Relaxed structures: amorphous SiO2/HfO2 with an oxide layer of 75% Cs and 25% Al

Each slab has the added oxide between SiO2 below and HfO2 above. Learned potentials melted, quenched and relaxed it. DFT then relaxed only its middle, for up to 12 steps.

A slab (Al2Cs6Hf24O102Si24), relaxed in r2SCAN:
158
Lattice="10.5 0 0 0 10.5 0 0 0 30" pbc="T T F"
O 7.487 4.775 5.187
O 4.785 4.361 5.297
O 6.222 2.207 5.46
O 9.976 4.324 5.621
O 2.153 3.563 5.656
Si 6.265 3.812 5.746
O 9.567 6.902 5.653
O 0.274 1.742 5.946
O 1.538 8.068 5.873
Si 8.825 5.439 5.95
O 9.984 9.557 6.042
O 6.051 10.086 6.019
O 8.296 1.01 6.113
Si 0.625 3.317 6.191
Si 3.409 4.463 6.179
O 2.889 5.972 6.201
O 4.306 8.141 6.277
Si 6.728 1.001 6.443
Si 10.488 8.053 6.39
Si 9.77 0.587 6.534
Si 2.859 7.511 6.641
Si 5.507 8.925 7.023
O 6.395 3.799 7.366
O 8.242 5.737 7.437
O 6.797 7.999 7.461
O 0.604 3.731 7.745
O 3.838 4.085 7.714
O 0.049 7.833 8.042
O 9.853 0.628 8.141
O 6.477 1.127 8.071
O 2.609 7.785 8.225
Si 7.15 6.618 8.254
O 4.895 9.647 8.341
Si 5.287 4.387 8.376
O 5.663 5.964 8.442
Si 1.28 8.149 9.063
Si 5.775 0.205 9.191
Si 0.782 3.627 9.397
Si 0.144 0.509 9.525
O 1.215 9.749 9.5
O 7.753 6.962 9.68
O 0.858 1.977 9.795
O 5.118 3.762 9.839
O 2.053 4.563 9.845
O 4.623 1.063 9.976
O 6.878 9.981 10.149
O 10.079 4.257 10.297
O 1.402 7.18 10.337
O 9.532 0.063 10.624
Si 5.115 2.428 10.723
O 6.687 2.125 10.886
Si 2.264 5.856 10.885
O 3.837 6.285 11.091
Si 8.143 9.924 11.203
Si 7.645 6.955 11.291
O 8.353 8.394 11.686
Si 9.394 4.333 11.804
O 8.34 5.577 11.758
O 8.856 2.783 11.926
O 6.149 7.023 11.862
Cs 3.474 9.501 12.096
O 4.385 2.52 12.156
Si 7.518 1.999 12.258
O 1.756 5.55 12.313
O 7.806 0.401 12.476
Si 4.788 6.312 12.462
O 5.211 4.824 12.942
O 10.136 4.398 13.192
Cs 0.875 1.616 13.408
O 6.673 2.652 13.453
Si 5.132 3.29 13.459
O 4.208 7.255 13.626
Al 1.065 5.163 13.841
O 1.986 3.82 14.47
O 0.724 6.62 14.71
O 4.543 2.927 14.857
Al 4.094 7.326 15.478
O 4.388 5.633 15.791
Hf 3.194 4.109 16.051
Si 1.173 6.715 16.274
O 2.521 7.676 16.348
O 4.81 8.685 16.277
O 1.654 5.212 16.65
Cs 6.086 1.196 16.889
Cs 6.859 4.956 17.209
O 0.026 7.269 17.247
Cs 7.69 8.431 17.36
O 3.293 2.695 17.468
Cs 0.037 2.862 17.48
Hf 3.66 8.506 18.159
O 4.935 7.067 18.452
O 4.288 10.366 18.618
O 8.37 3.434 19.112
O 1.791 8.501 19.123
O 1.475 0.813 19.153
Hf 3.257 1.674 19.188
O 1.394 5.452 19.189
O 8.806 6.296 19.154
O 8.489 0.366 19.256
Hf 0.207 7.017 19.294
O 5.357 4.775 19.594
O 5.194 1.757 19.948
O 6.66 8.704 20.314
Hf 5.103 6.707 20.408
O 4.07 8.496 20.379
Hf 8.616 2.013 20.496
O 3.036 3.165 20.539
O 10.172 8.627 20.506
Hf 8.542 4.947 20.618
Hf 1.349 9.968 20.587
Hf 5.162 10.177 20.649
O 10.243 3.367 20.791
Hf 1.489 4.444 20.835
Hf 8.409 9.554 20.783
Hf 5.206 3.515 20.986
O 3.224 0.435 21.166
O 10.373 5.932 21.237
O 7.037 0.598 21.325
O 10.182 0.608 21.266
O 7.171 3.278 21.274
O 3.431 5.851 21.274
O 6.899 6.064 21.28
O 1.607 4.655 22.876
O 5.11 4.652 22.875
O 8.605 4.654 22.873
O 1.612 9.905 22.88
O 5.105 9.903 22.874
O 8.607 9.903 22.877
O 1.607 1.933 23.072
O 5.105 1.931 23.073
O 8.607 1.93 23.071
O 1.608 7.183 23.071
O 5.108 7.18 23.069
O 8.608 7.182 23.071
Hf 3.356 0.818 23.362
Hf 6.855 0.819 23.359
Hf 10.357 0.82 23.361
Hf 3.357 6.069 23.357
Hf 6.856 6.069 23.357
Hf 10.357 6.07 23.358
Hf 1.607 3.406 24.461
Hf 5.107 3.406 24.462
Hf 8.606 3.406 24.459
Hf 1.609 8.654 24.463
Hf 5.108 8.655 24.459
Hf 8.608 8.655 24.462
O 3.358 4.701 24.833
O 6.857 4.703 24.835
O 10.354 4.702 24.832
O 3.36 9.95 24.839
O 6.854 9.952 24.833
O 10.356 9.951 24.837
O 3.355 2.259 24.888
O 6.857 2.26 24.883
O 10.356 2.261 24.886
O 3.359 7.507 24.884
O 6.858 7.509 24.883
O 10.358 7.509 24.885

A slab (Al2Cs6Hf24O102Si24), relaxed in r2SCAN:
158
Lattice="10.5 0 0 0 10.5 0 0 0 30" pbc="T T F"
O 8.751 1.072 5.218
O 0.899 1.515 5.335
O 9.747 3.645 5.425
O 7.981 8.925 5.495
O 6.188 0.344 5.696
O 3.649 1.097 5.75
O 9.071 6.394 5.702
Si 9.928 2.061 5.806
Si 7.746 10.481 5.935
O 7.373 4.471 6.074
Si 8.949 4.845 6.207
Si 2.13 1.106 6.333
Si 8.864 7.868 6.377
Si 5.07 1.144 6.548
O 10.311 8.581 6.456
O 5.533 2.681 6.714
O 1.906 10.106 6.91
Si 6.373 3.944 7.225
O 9.815 1.931 7.434
O 8.029 0.079 7.541
O 2.064 2.247 7.466
O 5.334 5.141 7.566
Si 0.784 9.171 7.593
O 9.45 4.824 7.764
O 8.181 7.773 7.862
O 4.922 0.519 8.048
O 1.421 7.861 8.278
Si 9.256 0.728 8.373
O 7.304 3.575 8.518
O 10.433 10.126 8.605
O 3.167 4.187 8.715
Si 4.35 5.271 8.834
Si 2.384 2.801 8.93
O 3.718 6.763 8.914
Si 8.411 4.633 9.015
O 5.799 8.098 9.054
Si 7.32 7.516 9.165
O 7.569 5.946 9.38
Si 2.437 7.504 9.503
Si 4.801 1.115 9.568
O 3.287 1.704 9.72
O 8.831 1.207 9.825
O 1.095 3.109 9.852
O 3.246 8.78 10.11
O 5.847 2.151 10.182
O 5.135 5.106 10.242
Si 4.884 8.769 10.241
O 9.205 4.125 10.291
O 5.132 10.324 10.448
O 7.778 8.219 10.555
O 1.724 6.745 10.736
Si 0.035 3.566 10.978
Si 9.03 1.1 11.421
O 5.384 8.204 11.691
Si 6.174 2.188 11.824
O 10.145 2.237 11.847
Si 5.621 5.09 11.843
O 9.991 7.381 11.826
O 0.559 4.772 11.942
Si 6.935 7.741 11.897
O 9.605 10.141 11.876
Si 0.785 6.389 12.01
O 7.617 1.38 12.108
O 6.532 3.747 12.054
O 6.877 6.173 12.09
Si 9.419 8.699 12.611
O 5.048 1.617 12.745
O 4.443 5.322 12.84
Cs 3.086 10.119 12.922
O 7.844 8.481 13.032
O 1.306 6.707 13.518
O 10.256 8.8 13.988
Cs 3.203 3.262 14.061
Si 0.758 7.71 14.724
Cs 8.2 0.597 15.1
O 1.984 8.56 15.302
O 3.306 0.59 15.692
O 10.472 6.942 15.898
Cs 7.66 5.428 16.436
Cs 4.109 6.765 16.428
O 0.336 0.56 16.787
Hf 2.058 9.981 16.771
O 5.987 10.199 16.781
Hf 4.481 1.084 17.23
O 4.479 3.065 17.173
Cs 1.297 3.977 17.2
Al 10.1 7.641 17.511
O 8.841 8.889 17.459
O 3.378 9.189 18.015
O 0.813 8.762 18.087
Hf 6.992 9.274 18.162
O 2.784 1.216 18.326
O 6.334 7.341 18.32
Hf 10.118 0.102 18.539
O 6.733 3.812 18.516
O 9.594 6.385 18.543
O 8.142 0.48 18.724
O 10.002 2.257 18.896
O 5.661 1.422 18.955
O 2.455 6.694 18.981
Hf 4.818 3.424 19.19
Hf 7.92 2.52 19.345
O 2.829 3.716 19.573
Hf 2.376 8.618 19.781
O 4.858 5.282 20.009
O 1.089 10.335 19.952
O 6.264 9.225 20.06
Al 10.449 3.398 20.246
O 8.872 4.16 20.243
Hf 5.896 7.051 20.265
Hf 2.459 1.352 20.363
O 0.765 4.909 20.511
Hf 2.721 5.577 20.527
Hf 9.63 6.2 20.522
O 3.689 10.182 20.555
Hf 5.585 0.473 20.748
O 0.733 7.504 20.941
O 7.273 1.921 21.034
O 4.312 2.193 20.986
O 7.773 7.091 20.953
O 3.961 7.508 20.966
O 0.838 2.251 21.123
O 2.428 0.888 22.691
O 5.932 0.887 22.691
O 9.426 0.893 22.693
O 2.426 6.136 22.695
O 5.927 6.138 22.693
O 9.434 6.144 22.698
O 2.429 3.414 22.888
O 5.931 3.414 22.887
O 9.429 3.421 22.884
O 2.429 8.663 22.89
O 5.931 8.664 22.888
O 9.431 8.669 22.887
Hf 0.677 2.303 23.173
Hf 4.179 2.301 23.175
Hf 7.681 2.301 23.177
Hf 0.679 7.551 23.182
Hf 4.179 7.55 23.178
Hf 7.681 7.553 23.177
Hf 2.428 4.886 24.279
Hf 5.93 4.885 24.276
Hf 9.43 4.887 24.279
Hf 2.43 10.137 24.275
Hf 5.931 10.137 24.276
Hf 9.43 10.139 24.277
O 0.678 0.931 24.646
O 4.179 0.929 24.648
O 7.677 6.179 24.648
O 7.678 0.93 24.651
O 0.677 3.737 24.702
O 4.18 3.737 24.701
O 7.681 3.738 24.704
O 0.679 6.18 24.658
O 4.178 6.178 24.651
O 0.679 8.991 24.705
O 4.18 8.988 24.702
O 7.681 8.988 24.704

A slab (Al2Cs6Hf24O102Si24), relaxed in r2SCAN:
158
Lattice="10.5 0 0 0 10.5 0 0 0 31" pbc="T T F"
O 8.5 3.417 5.396
O 6.526 1.433 5.915
Si 7.221 2.867 6.316
O 3.839 0.305 6.484
O 5.876 3.805 6.529
Si 9.366 3.855 6.786
Si 5.399 0.698 6.881
O 9.153 5.465 6.938
O 0.466 3.497 7.006
O 6.089 9.77 7.149
O 1.533 9.385 7.336
Si 2.679 0.043 7.632
O 3.312 3.668 7.629
O 8.234 2.994 7.668
O 7.688 7.738 7.726
Si 4.943 3.433 7.84
O 1.906 1.447 7.864
Si 1.785 3.06 7.931
O 5.182 1.82 8.071
Si 8.811 6.591 8.059
O 10.291 7.312 8.251
Si 6.584 8.789 8.316
Si 1.046 8.331 8.514
O 5.242 8.067 8.939
O 5.672 4.279 9.019
O 2.461 7.602 8.958
O 3.459 9.999 8.978
O 8.081 5.749 9.257
O 1.367 3.552 9.427
O 7.314 9.8 9.365
Si 3.756 8.474 9.51
O 0.505 9.265 9.729
Si 6.857 4.957 9.982
O 9.657 3.159 10.724
Si 0.68 3.613 10.898
O 6.136 6.096 10.932
Si 7.504 10.181 10.943
O 7.809 1.236 10.984
O 7.385 3.848 10.977
O 3.811 8.4 11.072
O 1.236 5.136 11.183
O 10.313 7.366 11.21
Si 10.41 8.965 11.237
Cs 4.291 2.312 11.41
O 8.878 9.477 11.499
Si 8.327 2.645 11.724
O 6.067 9.726 11.823
Si 0.548 6.242 12.086
O 1.315 2.777 12.165
Si 4.744 8.802 12.314
O 0.902 9.389 12.502
Si 6.153 6.214 12.55
O 9.78 5.403 12.671
O 6.983 2.51 12.879
O 9.39 2.374 13.037
O 1.676 7.021 13.004
O 5.233 7.456 13.016
O 5.627 4.833 13.192
O 7.588 6.661 13.18
O 3.496 9.297 13.289
Si 1.971 8.575 13.489
Si 0.438 2.551 13.597
Si 8.691 5.674 13.825
Si 6.479 3.611 13.939
O 7.874 4.407 14.413
O 0.943 1.382 14.508
O 0.551 3.992 14.462
Cs 7.979 0.603 14.933
O 9.613 6.27 15.015
O 5.655 2.954 15.095
O 1.868 8.538 15.14
Si 0.279 5.19 15.52
O 1.678 6.009 15.672
Cs 3.951 0.661 15.794
Si 2.047 7.415 16.411
O 10.268 4.68 16.917
Cs 0.391 0.14 17.091
Cs 3.171 3.997 17.096
O 3.528 7.33 17.073
Cs 6.756 4.586 17.197
O 1.014 7.673 17.633
O 5.179 9.38 17.79
O 8.04 0.302 18.029
O 4.97 2.155 18.244
O 8.65 3.008 18.466
Al 10.079 3.982 18.451
Al 6.694 9.86 18.481
O 0.962 2.928 18.699
Hf 4.354 7.981 18.886
O 2.678 8.918 19.343
O 6.873 8.359 19.447
O 9.953 5.434 19.64
Hf 8.251 1.589 19.739
O 2.908 6.251 19.732
Hf 1.22 7.454 19.681
O 6.597 5.776 19.832
O 6.368 0.375 19.922
O 10.087 0.468 19.918
O 9.805 8.169 19.881
O 2.921 1.036 20.125
Hf 4.879 1.897 20.066
Hf 8.176 7.01 20.265
Hf 1.049 1.922 20.388
O 6.758 2.817 20.659
O 4.361 3.732 20.757
O 9.644 2.79 20.917
O 4.656 8.661 20.918
Hf 2.966 9.877 21.328
O 1.537 3.574 21.416
Hf 6.251 4.617 21.36
Hf 2.986 5.063 21.395
O 1.287 8.638 21.381
Hf 9.919 9.639 21.442
Hf 10.158 4.575 21.511
Hf 6.425 9.603 21.509
O 8.193 0.425 21.812
O 8.252 5.576 21.849
O 8.086 8.34 21.773
O 1.144 6.02 21.857
O 1.149 0.546 21.987
O 4.756 0.507 21.953
O 4.731 5.892 22.009
O 2.955 4.635 23.577
O 6.451 4.639 23.579
O 9.957 4.643 23.575
O 2.956 9.887 23.568
O 6.456 9.891 23.572
O 9.956 9.892 23.576
O 2.957 1.914 23.77
O 6.458 1.918 23.765
O 9.957 1.919 23.762
O 2.955 7.161 23.764
O 6.457 7.165 23.767
O 9.955 7.17 23.773
Hf 1.206 0.801 24.054
Hf 4.708 0.8 24.054
Hf 8.207 0.802 24.055
Hf 4.706 6.046 24.058
Hf 1.203 6.05 24.059
Hf 8.207 6.053 24.06
Hf 2.957 3.384 25.161
Hf 6.457 3.384 25.16
Hf 9.958 3.386 25.157
Hf 2.957 8.634 25.151
Hf 6.457 8.637 25.155
Hf 9.957 8.64 25.161
O 1.202 4.678 25.533
O 4.702 4.679 25.537
O 8.208 4.678 25.53
O 1.208 9.93 25.527
O 4.705 9.929 25.526
O 8.206 9.931 25.528
O 1.205 2.236 25.583
O 4.709 2.237 25.582
O 8.207 2.236 25.583
O 1.208 7.488 25.584
O 4.706 7.488 25.578
O 8.204 7.489 25.589

A slab (Al2Cs6Hf24O102Si24), relaxed in r2SCAN:
158
Lattice="10.5 0 0 0 10.5 0 0 0 30" pbc="T T F"
O 1.021 2.878 5.318
O 8.848 3.365 5.298
O 9.662 0.844 5.449
O 8.934 8.699 5.446
O 3.728 3.622 5.484
O 1.872 5.429 5.505
O 8.555 5.945 5.528
O 5.6 1.878 5.786
Si 10.038 2.383 5.838
O 6.349 4.383 5.78
Si 2.183 3.877 5.914
Si 7.954 4.515 6.044
O 3.03 7.819 6.132
Si 5.149 3.364 6.232
Si 9.135 7.288 6.247
Si 8.817 10.15 6.181
O 4.617 9.996 6.301
O 7.244 10.468 6.297
O 0.26 7.228 6.425
Si 1.817 6.752 6.46
Si 5.798 0.552 6.677
Si 4.233 8.568 6.967
O 5.679 7.827 7.162
O 10.024 2.492 7.466
O 2.139 3.711 7.535
O 8.223 7.359 7.606
O 8.171 4.303 7.66
O 9.385 9.998 7.682
O 4.959 3.397 7.86
O 2.187 6.271 7.972
O 5.723 0.973 8.259
Si 6.803 7.678 8.331
Si 9.48 3.697 8.408
O 0.044 4.913 8.511
O 3.749 8.803 8.481
O 1.15 9.013 8.479
Si 1.66 4.864 8.567
Si 10.202 9.527 8.963
Si 5.367 2.378 9.057
O 6.906 9.096 9.122
O 6.427 6.554 9.415
Si 2.466 8.87 9.45
O 10.457 0.418 9.787
O 9.189 2.791 9.757
O 6.527 3.108 9.977
O 9.341 8.604 10.001
O 4.168 2.134 10.129
O 2.138 4.592 10.071
O 2.362 7.509 10.341
Si 7.856 9.204 10.424
Si 9.401 1.352 10.562
O 2.547 10.04 10.558
O 8.093 0.281 10.814
Si 6.268 6.751 11.015
O 4.736 6.986 11.406
Si 6.683 3.697 11.508
O 7.217 8.063 11.455
Si 1.872 4.475 11.666
O 6.635 5.326 11.653
Si 3.18 7.223 11.71
Si 4.053 2.26 11.754
O 9.95 1.763 12.018
O 0.313 4.264 12.041
O 2.801 3.238 12.18
O 8.095 3.429 12.213
Si 2.641 10.123 12.21
O 5.428 2.984 12.3
O 2.44 5.892 12.341
O 3.818 0.798 12.416
O 3.131 8.55 12.638
Si 9.659 3.221 12.727
O 1.392 10.38 13.105
Cs 10.147 8.143 13.324
O 9.737 3.306 14.285
Cs 1.456 1.69 15.337
Cs 7.821 1.368 15.604
Cs 8.185 5.363 15.804
O 8.229 8.563 15.78
Cs 2.937 5.421 15.886
Cs 3.07 8.981 15.99
O 0.183 7.101 16.577
O 5.695 7.101 16.593
Al 6.672 8.578 16.601
Al 9.752 8.593 16.631
O 0.164 10.092 16.611
O 5.808 10.098 16.646
O 1.536 1.667 18.434
O 4.296 1.675 18.368
O 9.541 1.697 18.375
O 1.553 5.024 18.424
O 4.296 5.01 18.357
O 9.554 5.001 18.397
O 6.925 8.515 18.401
O 9.534 8.593 18.397
O 6.805 1.718 18.452
O 6.799 5 18.458
O 4.377 8.606 18.518
O 1.568 8.586 18.556
Hf 5.478 10.445 18.642
Hf 0.292 6.779 18.673
Hf 5.483 6.788 18.657
Hf 0.278 10.427 18.68
Hf 0.205 3.345 18.913
Hf 5.468 3.342 18.902
Hf 2.889 1.581 19.972
Hf 8.139 1.586 19.959
Hf 2.89 5.101 19.984
Hf 8.143 5.108 19.969
Hf 2.941 8.595 20.002
Hf 8.165 8.585 19.985
O 9.288 6.833 20.127
O 9.274 10.36 20.121
O 4.013 6.787 20.155
O 4.003 10.4 20.166
O 4.009 3.343 20.299
O 9.255 3.341 20.309
O 1.497 6.771 20.418
O 6.748 6.835 20.385
O 6.744 10.335 20.352
O 1.491 10.408 20.418
O 1.475 3.348 20.47
O 6.731 3.344 20.473
O 2.628 1.596 22.112
O 7.875 1.593 22.093
O 2.626 5.095 22.112
O 7.875 5.088 22.097
O 2.628 8.59 22.111
O 7.876 8.594 22.095
O 0.1 1.592 22.3
O 5.346 1.589 22.296
O 0.101 5.089 22.302
O 5.346 5.091 22.29
O 0.102 8.594 22.301
O 5.347 8.589 22.287
Hf 1.218 3.34 22.598
Hf 6.464 3.341 22.575
Hf 1.218 6.842 22.595
Hf 6.466 6.84 22.575
Hf 1.216 10.343 22.594
Hf 6.464 10.34 22.574
Hf 3.882 1.588 23.694
Hf 9.123 1.59 23.683
Hf 3.883 5.09 23.691
Hf 9.127 5.087 23.685
Hf 3.884 8.587 23.689
Hf 9.127 8.591 23.682
O 7.833 3.339 24.05
O 7.834 6.841 24.049
O 7.831 10.346 24.048
O 2.588 3.344 24.071
O 5.031 3.341 24.108
O 10.275 3.337 24.119
O 2.587 6.841 24.071
O 5.032 6.84 24.105
O 10.273 6.84 24.111
O 2.587 10.343 24.066
O 5.03 10.334 24.108
O 10.272 10.341 24.115

A slab (Al2Cs6Hf24O102Si24), relaxed in r2SCAN:
158
Lattice="10.5 0 0 0 10.5 0 0 0 30" pbc="T T F"
O 0.058 4.29 5.19
O 0.013 8.662 5.182
O 9.067 2.102 5.298
O 8.322 10.027 5.26
O 1.52 6.485 5.432
O 8.272 7.332 5.455
O 2.578 8.879 5.521
O 6.614 1.457 5.579
O 2.605 4.09 5.555
O 8.034 4.657 5.652
Si 9.034 8.709 5.831
Si 8.101 0.973 5.934
Si 9.26 3.594 5.859
Si 1.323 4.971 5.929
Si 1.286 8.006 5.91
O 4.821 10.1 5.945
O 4.25 2.17 6.039
O 4.728 7.453 6.076
Si 5.319 1.043 6.435
O 4.949 4.838 6.377
Si 3.943 8.838 6.372
Si 3.852 3.66 6.467
Si 8.076 6.075 6.459
Si 5.199 6.271 7.082
O 6.773 6.34 7.343
O 9.481 3.463 7.476
O 9.29 6.03 7.54
O 1.049 8.034 7.522
O 9.126 8.83 7.456
O 8.233 0.871 7.557
O 1.112 4.947 7.557
O 5.707 0.946 8.025
O 3.523 3.583 8.027
O 3.565 8.89 7.951
Si 10.117 4.784 8.18
O 4.507 6.543 8.529
Si 10.39 8.672 8.458
Si 7.152 0.854 8.776
O 1.491 1.993 8.804
O 0.36 10.099 9.067
Si 3.899 7.906 9.228
Si 2.71 3.019 9.292
O 7.345 2.183 9.706
O 9.974 7.733 9.691
Si 0.715 0.977 9.803
O 9.98 4.723 9.755
O 7.36 10.092 9.776
O 2.5 7.555 10.019
O 3.749 2.196 10.242
O 3.822 10.119 10.25
O 9.863 1.667 10.341
O 2.193 4.211 10.255
O 5.006 8.109 10.406
Si 8.432 2.116 10.906
O 1.657 0.811 11.126
Si 3.308 0.903 11.117
Cs 5.614 4.977 11.067
Si 9.64 4.762 11.335
Si 9.782 7.726 11.286
Si 7.523 9.917 11.403
Si 4.565 9.337 11.549
O 8.544 3.573 11.59
Si 2.315 7.467 11.633
O 9.159 6.274 11.692
O 8.763 8.911 11.732
O 7.948 0.937 11.944
Si 2.07 4.387 11.901
O 0.753 7.914 11.988
O 6.15 9.486 12.109
O 0.437 4.391 12.195
O 2.521 5.957 12.181
O 4.094 0.404 12.435
O 3.413 8.408 12.383
O 2.795 3.327 12.782
O 6.868 4.983 13.461
Cs 0.129 1.657 13.774
Cs 6.07 1.707 14.447
Hf 7.542 5.385 15.13
Cs 0.351 7.305 15.235
O 9.159 4.257 15.439
O 7.882 7.334 15.417
Cs 2.827 3.601 15.836
O 8.354 10.265 15.912
Cs 4.456 7.328 16.18
O 6.058 4.692 16.265
Al 7.995 8.661 16.549
O 10.315 1.856 16.59
Al 8.976 0.861 17.069
Hf 9.8 3.693 17.255
O 0.699 5.091 17.343
O 6.519 8.789 17.498
O 7.833 2.202 17.632
O 4.705 2.631 17.583
O 9.325 8.406 17.697
Hf 6.338 3.717 17.948
O 8.316 4.801 18.102
O 2.125 8.002 18.129
O 2.163 1.858 18.32
O 3.265 5.373 18.385
Hf 1.489 6.277 18.733
O 9.386 0.327 18.786
O 4.47 10.208 18.986
Hf 4 1.856 19.277
O 9.977 2.776 19.272
O 6.053 5.205 19.32
Hf 6.096 8.892 19.359
Hf 0.768 1.219 19.492
Hf 9.479 8.745 19.6
O 6.038 2.364 19.719
O 10.16 6.747 19.66
O 4.587 7.608 19.675
Hf 2.997 9.018 19.737
Hf 8.035 1.816 19.772
O 7.662 7.596 19.831
Hf 8.354 5.726 19.885
O 0.855 9.574 20.017
Hf 4.229 5.501 20.059
O 7.172 10.386 20.216
O 2.687 0.629 20.428
O 3.316 3.584 20.565
O 2.424 6.63 20.616
O 7.939 3.793 20.686
O 8.742 1.238 21.569
O 0.771 1.692 21.631
O 3.611 9.155 21.727
O 0.574 4.936 21.885
O 8.763 6.004 21.923
O 5.346 5.218 22.039
O 8.935 8.835 21.979
O 6.251 8.592 22.12
Hf 2.14 0.041 22.32
Hf 1.854 3.387 22.285
Hf 6.838 3.699 22.306
Hf 7.28 10.438 22.388
O 6.143 1.778 22.461
Hf 1.746 6.648 22.542
O 1.288 8.617 22.657
O 3.167 1.937 22.812
Hf 7.418 7.121 23.068
Hf 9.838 1.623 23.23
O 2.782 4.843 23.291
O 8.471 3.118 23.352
Hf 9.626 4.931 23.448
Hf 4.626 8.758 23.523
O 3.329 7.171 23.749
Hf 10.011 8.901 23.689
O 0.658 0.173 23.841
O 7.348 5.194 23.754
O 8.66 0.079 23.896
Hf 4.753 1.528 23.893
O 0.434 3.311 23.873
Hf 4.636 5.431 23.854
O 0.209 6.591 23.934
O 5.944 10.338 24.014
O 3.431 10.32 24.053
O 5.715 7.144 24.287
O 5.083 3.478 24.368
O 8.477 7.879 24.461

A slab (Al2Cs6Hf24O102Si24), relaxed in r2SCAN:
158
Lattice="10.5 0 0 0 10.5 0 0 0 30" pbc="T T F"
O 4.976 3.59 5.28
O 7.311 4.863 5.331
O 5.118 6.359 5.34
O 6.064 8.851 5.392
O 5.819 0.955 5.481
O 8.28 0.032 5.612
O 8.697 2.614 5.586
O 0.345 1.408 5.658
O 3.318 1.573 5.758
Si 5.746 4.946 5.796
Si 4.845 2.131 6.032
O 3.46 8.271 5.995
Si 6.719 10.214 6.017
Si 8.514 4.124 6.143
O 9.864 5.05 6.089
Si 5.002 7.804 6.069
Si 9.296 1.217 6.162
Si 1.825 1.175 6.336
O 1.703 10.051 6.341
O 1.164 7.209 6.547
Si 2.095 8.552 6.822
Si 0.31 5.913 7.121
O 5.679 4.941 7.429
O 5.481 2.404 7.542
O 1.847 2.175 7.624
O 7.958 3.794 7.64
O 5.318 7.782 7.669
O 6.62 9.999 7.654
O 9.252 0.925 7.791
O 1.253 4.799 7.853
Si 6.4 3.652 8.113
O 9.771 6.56 8.146
O 2.117 8.838 8.42
Si 1.799 3.466 8.602
Si 5.643 9.071 8.603
O 8.858 8.914 8.82
O 4.357 10.012 8.921
O 3.299 3.854 9.057
Si 9.272 10.483 9.138
Si 9.144 7.388 9.33
O 0.351 0.089 9.428
Si 3.01 9.479 9.609
O 5.945 3.794 9.676
O 1.107 2.721 9.919
O 7.717 6.755 9.883
O 6.353 8.926 10.031
Si 4.381 4.087 10.264
O 2.533 0.318 10.413
Si 1.112 1.122 10.405
O 10.233 7.206 10.524
O 3.529 8.26 10.527
O 8.623 0.493 10.567
O 4.197 5.703 10.6
Si 7.025 7.791 10.96
Si 4.123 7.068 11.438
O 4.138 3.273 11.581
O 0.365 1.145 11.834
O 8.331 8.326 11.768
O 5.737 7.306 11.854
Cs 5.314 0.723 12.016
Si 9.872 7.706 12.026
Si 9.223 0.996 12.101
O 0.719 8.496 12.467
O 8.591 2.34 12.581
Cs 1.546 4.233 12.681
Cs 6.831 4.373 12.691
O 3.074 7.038 12.691
O 9.607 6.529 13.113
Si 2.204 8.425 13.233
O 3.151 9.657 13.158
O 9.087 10.337 13.29
O 7.642 8.336 14.384
Si 8.376 9.778 14.679
O 1.807 8.074 14.781
Hf 9.009 6.933 14.956
O 7.874 5.4 15.388
O 7.568 0.359 15.474
Cs 4.804 9.015 15.51
Cs 9.822 2.705 15.668
O 9.572 8.996 15.668
O 0.209 6.24 15.766
Si 1.573 7.069 16.029
O 2.925 6.274 16.278
O 5.222 4.611 16.353
Al 6.545 5.638 16.431
Al 0.01 9.411 17.086
O 0.622 0.506 17.204
O 6.777 7.082 17.313
O 1.188 8.073 17.319
O 1.821 3.867 17.541
Hf 3.607 4.818 17.567
Cs 6.256 1.463 17.704
O 4.287 3.268 18.713
O 9.928 9.31 18.832
O 4.788 6.035 18.908
O 4.967 9.186 18.863
O 9.998 2.554 19.025
O 2.258 5.96 19.01
Hf 6.022 7.572 19.103
Hf 0.77 0.793 19.159
O 10.246 5.933 19.155
Hf 1.039 4.142 19.328
Hf 1.085 7.658 19.459
O 2.046 9.711 19.53
O 2.022 2.129 19.744
O 7.805 4.256 20.14
O 7.83 0.722 20.237
O 7.775 7.69 20.163
Hf 3.817 2.694 20.522
Hf 3.791 9.402 20.515
Hf 8.762 2.556 20.583
Hf 3.651 5.904 20.634
Hf 8.894 5.867 20.585
Hf 8.85 9.535 20.576
O 2.422 4.283 20.831
O 2.537 7.666 20.834
O 4.557 0.759 20.941
O 10.262 0.595 21.003
O 5.055 7.691 21.03
O 10.234 7.789 21.043
O 10.165 4.188 21.109
O 4.959 4.297 21.149
O 3.781 2.481 22.706
O 9.032 2.477 22.705
O 3.784 5.974 22.701
O 9.031 5.979 22.701
O 3.781 9.49 22.698
O 9.03 9.489 22.697
O 1.057 2.479 22.904
O 6.307 2.476 22.895
O 1.054 5.976 22.898
O 6.305 5.972 22.902
O 1.054 9.48 22.895
O 6.304 9.475 22.898
Hf 5.188 0.726 23.187
Hf 10.438 0.729 23.189
Hf 5.189 4.222 23.192
Hf 10.44 4.225 23.193
Hf 5.194 7.724 23.188
Hf 10.441 7.729 23.185
Hf 2.525 2.477 24.292
Hf 7.772 2.473 24.287
Hf 2.526 5.976 24.284
Hf 7.777 5.973 24.286
Hf 2.525 9.481 24.282
Hf 7.777 9.477 24.284
O 1.372 0.726 24.716
O 3.814 0.729 24.66
O 6.621 0.726 24.713
O 9.063 0.725 24.662
O 1.376 4.23 24.718
O 3.816 4.228 24.664
O 6.624 4.221 24.717
O 9.064 4.228 24.661
O 1.379 7.729 24.707
O 3.818 7.73 24.654
O 6.629 7.724 24.713
O 9.068 7.73 24.654
